Relaxed crystal structures

FeGe (P6/mmm), relaxed in PBE:
{"group": "P6/mmm", "cell": {"a": 4.959, "c": 4.051}, "sites": [["Fe", "3f", 0.5, 0, 0], ["Ge", "1a", 0, 0, 0], ["Ge", "2d", "1/3", "2/3", 0.5]]}

ZrFe2Ir5 (I4/mmm), relaxed in PBE:
{"group": "I4/mmm", "cell": {"a": 3.945, "c": 14.921}, "sites": [["Zr", "2a", 0, 0, 0], ["Ir", "2b", 0, 0, 0.5], ["Ir", "8g", 0, 0.5, 0.136], ["Fe", "4e", 0, 0, 0.252]]}
